Relaxed structures from a DFT study of a free-standing 1.73 nm thick (111) film of NiAl (Pm-3m); 21 atomic layers, both faces Al-terminated

They can include metastable forms, forms that only their symmetry keeps from distorting, and reference structures, such as a clean host or a free molecule. Many lattices were held, and may come from another functional.

A film (11 Al and 10 Ni atoms), relaxed in PBEsol:
21
Lattice="4.0469 0 0 2.0234 3.5047 0 0 0 31.5" pbc="T T F"
Al 2.023 1.168 7.535
Ni 4.047 2.336 8.38
Al 0 0 9.054
Ni 2.023 1.168 9.97
Al 4.047 2.336 10.798
Ni 0 0 11.596
Al 2.023 1.168 12.443
Ni 4.047 2.336 13.279
Al 0 0 14.085
Ni 2.023 1.168 14.933
Al 4.047 2.336 15.75
Ni 0 0 16.567
Al 2.023 1.168 17.415
Ni 4.047 2.336 18.221
Al 0 0 19.057
Ni 2.023 1.168 19.904
Al 4.047 2.336 20.702
Ni 0 0 21.53
Al 2.023 1.168 22.446
Ni 4.047 2.336 23.12
Al 0 0 23.965

A film (11 Al and 10 Ni atoms), relaxed in r2SCAN:
21
Lattice="4.0469 0 0 2.0235 3.5047 0 0 0 31.5" pbc="T T F"
Al 2.023 1.168 7.543
Ni 4.047 2.336 8.375
Al 0 0 9.054
Ni 2.023 1.168 9.973
Al 4.047 2.336 10.799
Ni 0 0 11.592
Al 2.023 1.168 12.447
Ni 4.047 2.336 13.282
Al 0 0 14.088
Ni 2.023 1.168 14.933
Al 4.047 2.336 15.75
Ni 0 0 16.567
Al 2.023 1.168 17.412
Ni 4.047 2.336 18.218
Al 0 0 19.053
Ni 2.023 1.168 19.908
Al 4.047 2.336 20.701
Ni 0 0 21.527
Al 2.023 1.168 22.446
Ni 4.047 2.336 23.125
Al 0 0 23.957
